Relaxed point defects in GaZr6N4 (Cmcm)

Each is one defect in a periodic cell, named by the atoms that it adds and removes. Nearby atoms may have rearranged, and its site needn't be the most stable one. Unless it was free, the lattice is the bulk crystal's, which may come from another functional.

O in place of one N atom (Ga10N39OZr60), relaxed in r2SCAN:
110
Lattice="-8.3518 -5.4978 0 0 -10.9956 0 0 -21.9912 17.1482" pbc="T T T"
Zr -3.342 -10.998 0.002
Zr 0 -10.996 0.006
Zr -5.01 -5.5 0.002
N 0 -3.976 0.648
N -6.682 -14.966 0.652
N -5.012 -9.472 0.651
N -1.67 -9.469 0.652
N -3.34 -3.975 0.651
Zr -5.011 -13.454 1.386
Zr -1.671 -13.453 1.384
Zr -6.68 -7.955 1.384
Zr -3.341 -7.956 1.386
Zr 0 -7.95 1.392
N -6.682 -12.019 2.054
N -3.341 -12.023 2.063
N 0 -12.026 2.065
N -5.011 -6.525 2.063
N -1.67 -6.521 2.054
Zr -6.683 -16.085 2.555
Zr -3.341 -16.085 2.553
Zr -5.011 -10.587 2.553
Zr -1.668 -10.587 2.555
Zr 0 -5.084 2.553
Ga -6.678 -20.227 4.287
Zr -5.011 -18.099 4.292
Ga -5.015 -14.718 4.28
Ga -1.674 -14.729 4.287
Zr -6.68 -12.589 4.298
Zr -3.341 -12.602 4.292
Zr 0 -12.611 4.287
Ga -3.337 -9.22 4.28
Ga 0 -9.208 4.285
Zr -1.672 -7.091 4.298
Zr -5.004 -21.583 6.006
Zr -6.691 -16.078 5.992
Zr -3.348 -16.085 6.006
Zr 0 -16.082 6.018
Zr -1.661 -10.58 5.992
N -6.684 -22.998 6.548
N -5.012 -17.511 6.522
N -1.667 -17.5 6.548
N -3.34 -12.013 6.522
N 0 -12.013 6.514
Zr 0 -19.007 7.023
Zr -3.319 -18.963 7.172
Zr -6.679 -18.947 7.182
Zr -5.033 -13.466 7.172
Zr -1.673 -13.449 7.182
N -5.016 -20.465 7.932
N -3.336 -14.967 7.932
N 0 -14.973 7.931
N -1.662 -20.455 7.95
N -6.689 -14.957 7.95
Zr -6.645 -21.957 8.582
Zr -3.336 -21.989 8.562
Zr 0 -21.952 8.557
Zr -5.016 -16.491 8.562
Zr -1.707 -16.459 8.582
N -5.009 -23.519 9.217
N -1.668 -23.51 9.223
N -6.684 -18.012 9.223
N -3.343 -18.021 9.217
O 0 -18.024 9.155
Zr -6.654 -25.03 10.046
Zr -3.351 -25.023 9.975
Zr -5.001 -19.525 9.975
Zr -1.697 -19.532 10.046
Zr 0 -14.044 9.964
N -5.018 -26.474 10.623
N -6.678 -20.964 10.629
N -3.334 -20.977 10.623
N 0 -20.972 10.619
N -1.674 -15.466 10.629
Zr -6.685 -27.906 11.137
Zr -5.016 -22.4 11.139
Zr -1.667 -22.409 11.137
Zr -3.336 -16.903 11.139
Zr 0 -16.892 11.183
Zr -6.684 -31.377 12.852
Ga -5.004 -29.257 12.865
Zr -5.006 -25.896 12.865
Zr -1.668 -25.879 12.852
Ga -6.675 -23.781 12.855
Ga -3.348 -23.759 12.865
Ga 0 -23.757 12.869
Zr -3.346 -20.399 12.865
Zr 0 -20.392 12.857
Ga -1.677 -18.283 12.855
Zr -6.682 -27.902 14.597
Zr -3.338 -27.903 14.596
Zr 0 -27.906 14.58
Zr -5.014 -22.405 14.596
Zr -1.669 -22.404 14.597
N -6.684 -31.963 15.08
N -3.342 -31.966 15.094
N -5.009 -26.468 15.094
N -1.668 -26.466 15.08
N 0 -20.969 15.094
Zr -5.012 -30.533 15.764
Zr -1.67 -30.533 15.762
Zr -6.682 -25.035 15.762
Zr -3.34 -25.035 15.764
Zr 0 -25.037 15.76
N -5.011 -34.516 16.497
N -6.681 -29.016 16.498
N -3.341 -29.018 16.497
N 0 -29.019 16.499
N -1.67 -23.518 16.498
Zr -6.683 -32.991 17.142
Zr -1.669 -27.493 17.142

One Zr vacancy (Ga10N40Zr59), relaxed in r2SCAN:
109
Lattice="-8.3518 -5.4978 0 0 -10.9956 0 0 -21.9912 17.1482" pbc="T T T"
Zr -6.67 -10.996 0
Zr -3.258 -10.996 0
Zr -5.094 -5.498 0
Zr -1.682 -5.498 0
N -4.999 -9.483 0.645
N -3.353 -3.985 0.645
N -6.601 -14.894 0.689
N -1.751 -9.396 0.689
N 0 -3.967 0.656
Zr -1.633 -13.422 1.346
Zr -6.718 -7.924 1.346
Zr -4.983 -13.418 1.385
Zr 0 -7.968 1.362
Zr -3.369 -7.92 1.385
N 0 -12.087 2.133
N -6.672 -12.02 2.065
N -3.295 -12.011 2.056
N -5.057 -6.513 2.056
N -1.68 -6.523 2.065
Zr -6.754 -16.081 2.477
Zr -3.366 -16.071 2.543
Zr -4.986 -10.574 2.543
Zr -1.598 -10.583 2.477
Zr 0 -5.087 2.544
Ga -6.673 -20.24 4.279
Zr -5.027 -18.097 4.277
Ga -5.038 -14.728 4.252
Ga -1.678 -14.742 4.279
Zr -6.675 -12.581 4.281
Zr -3.325 -12.599 4.277
Zr 0 -12.634 4.329
Ga -3.314 -9.23 4.252
Ga 0 -9.213 4.264
Zr -1.677 -7.083 4.281
Zr -4.998 -21.574 6.011
Zr -6.686 -16.077 6.01
Zr -3.354 -16.076 6.011
Zr 0 -16.077 6.021
Zr -1.666 -10.579 6.01
N -6.676 -23.008 6.509
N -5.016 -17.517 6.507
N -1.676 -17.51 6.509
N -3.336 -12.019 6.507
N 0 -12.018 6.522
Zr -6.677 -18.948 7.199
Zr -3.341 -18.943 7.188
Zr 0 -18.942 7.186
Zr -5.011 -13.445 7.188
Zr -1.674 -13.45 7.199
N -5.009 -20.464 7.92
N -1.67 -20.463 7.914
N -6.682 -14.966 7.914
N -3.342 -14.966 7.92
N 0 -14.97 7.927
Zr -6.678 -21.991 8.574
Zr -3.339 -21.991 8.574
Zr -5.013 -16.493 8.574
Zr -1.674 -16.493 8.574
Zr 0 -10.996 8.574
N -5.009 -23.519 9.228
N -1.67 -23.519 9.234
N -6.682 -18.021 9.234
N -3.342 -18.021 9.228
N 0 -18.017 9.221
Zr -6.677 -25.035 9.949
Zr -1.674 -19.537 9.949
Zr -3.341 -25.04 9.96
Zr -5.011 -19.542 9.96
Zr 0 -14.044 9.963
N -5.016 -26.466 10.641
N -6.676 -20.975 10.639
N -3.336 -20.968 10.641
N 0 -20.969 10.626
N -1.676 -15.477 10.639
Zr -6.686 -27.906 11.138
Zr -4.998 -22.408 11.137
Zr -1.666 -22.408 11.138
Zr -3.354 -16.91 11.137
Zr 0 -16.91 11.127
Zr 0 -20.353 12.819
Zr -6.675 -31.402 12.867
Ga -5.038 -29.254 12.896
Zr -5.027 -25.886 12.871
Zr -1.677 -25.904 12.867
Ga -3.314 -23.756 12.896
Ga 0 -23.774 12.884
Ga -6.673 -23.742 12.87
Zr -3.325 -20.388 12.871
Ga -1.678 -18.244 12.87
Zr -3.366 -27.911 14.605
Zr 0 -27.9 14.605
Zr -4.986 -22.413 14.605
Zr -6.754 -27.901 14.672
Zr -1.598 -22.403 14.672
N 0 -20.899 15.015
N -6.672 -31.962 15.083
N -3.295 -31.972 15.092
N -5.057 -26.474 15.092
N -1.68 -26.464 15.083
Zr -4.983 -30.564 15.763
Zr -1.633 -30.56 15.802
Zr -6.718 -25.062 15.802
Zr -3.369 -25.066 15.763
Zr 0 -25.019 15.786
N -4.999 -34.5 16.503
N -6.601 -29.088 16.459
N -3.353 -29.002 16.503
N 0 -29.019 16.492
N -1.751 -23.591 16.459

One N vacancy (Ga10N39Zr60), relaxed in r2SCAN:
109
Lattice="-8.3518 -5.4978 0 0 -10.9956 0 0 -21.9912 17.1482" pbc="T T T"
Zr -3.341 -10.995 0.003
Zr 0 -10.991 0.007
Zr -5.01 -5.497 0.003
N 0 -3.974 0.649
N -6.68 -14.963 0.652
N -5.012 -9.467 0.652
N -1.671 -9.465 0.652
N -3.34 -3.969 0.652
Zr -5.009 -13.448 1.383
Zr -1.67 -13.449 1.384
Zr -6.682 -7.951 1.384
Zr -3.342 -7.951 1.383
Zr 0 -7.948 1.385
N -6.681 -12.016 2.057
N -3.336 -12.016 2.065
N 0 -12.022 2.064
N -5.016 -6.519 2.065
N -1.671 -6.518 2.057
Zr -6.685 -16.075 2.558
Zr -3.343 -16.078 2.554
Zr -5.009 -10.581 2.554
Zr -1.667 -10.577 2.558
Zr 0 -5.083 2.554
Ga -6.687 -20.226 4.294
Zr -5.011 -18.099 4.288
Ga -5.016 -14.714 4.282
Ga -1.665 -14.728 4.294
Zr -6.677 -12.587 4.291
Zr -3.34 -12.601 4.288
Zr 0 -12.603 4.282
Ga -3.336 -9.216 4.282
Ga 0 -9.203 4.3
Zr -1.675 -7.089 4.291
Zr -5 -21.573 6.005
Zr -6.688 -16.073 6.002
Zr -3.352 -16.075 6.005
Zr 0 -16.101 6.036
Zr -1.663 -10.575 6.002
N -6.668 -23 6.519
N -5.01 -17.517 6.515
N -1.684 -17.502 6.519
N -3.342 -12.019 6.515
N 0 -12.02 6.504
Zr 0 -18.986 7.096
Zr -6.689 -18.948 7.189
Zr -3.307 -18.943 7.188
Zr -1.663 -13.451 7.189
Zr -5.044 -13.445 7.188
N -5.008 -20.464 7.922
N -1.674 -20.472 7.94
N -6.678 -14.974 7.94
N -3.344 -14.966 7.922
N 0 -14.927 7.904
Zr -6.665 -21.962 8.57
Zr -3.346 -21.994 8.562
Zr 0 -21.955 8.569
Zr -5.006 -16.496 8.562
Zr -1.686 -16.464 8.57
N -4.969 -23.519 9.222
N -1.664 -23.511 9.227
N -6.687 -18.013 9.227
N -3.383 -18.021 9.222
Zr -6.635 -25.05 10.003
Zr -3.345 -25.036 9.967
Zr -1.717 -19.553 10.003
Zr -5.007 -19.539 9.967
Zr 0 -14.067 9.957
N -5.01 -26.489 10.635
N -6.673 -20.957 10.634
N -3.342 -20.991 10.635
N 0 -20.987 10.626
N -1.679 -15.46 10.634
Zr -6.681 -27.915 11.136
Zr -5.038 -22.418 11.125
Zr -1.671 -22.417 11.136
Zr -3.313 -16.92 11.125
Zr 0 -16.907 11.161
Zr 0 -20.396 12.848
Zr -6.685 -31.375 12.854
Ga -4.997 -29.255 12.861
Zr -4.997 -25.905 12.862
Zr -1.667 -25.878 12.854
Ga -6.672 -23.794 12.862
Ga -3.355 -23.757 12.861
Ga 0 -23.755 12.875
Zr -3.355 -20.407 12.862
Ga -1.68 -18.296 12.862
Zr -6.681 -27.903 14.596
Zr -3.337 -27.903 14.597
Zr 0 -27.905 14.572
Zr -5.015 -22.405 14.597
Zr -1.671 -22.405 14.596
N -6.683 -31.965 15.08
N -3.344 -31.965 15.093
N -5.008 -26.467 15.093
N -1.668 -26.467 15.08
N 0 -20.967 15.089
Zr -5.013 -30.534 15.767
Zr -1.672 -30.532 15.763
Zr -6.68 -25.035 15.763
Zr -3.338 -25.036 15.767
Zr 0 -25.036 15.753
N -5.011 -34.515 16.493
N -6.683 -29.012 16.499
N -3.34 -29.017 16.493
N 0 -29.015 16.495
N -1.669 -23.514 16.499
Zr -6.683 -32.986 17.142
Zr -1.669 -27.489 17.142
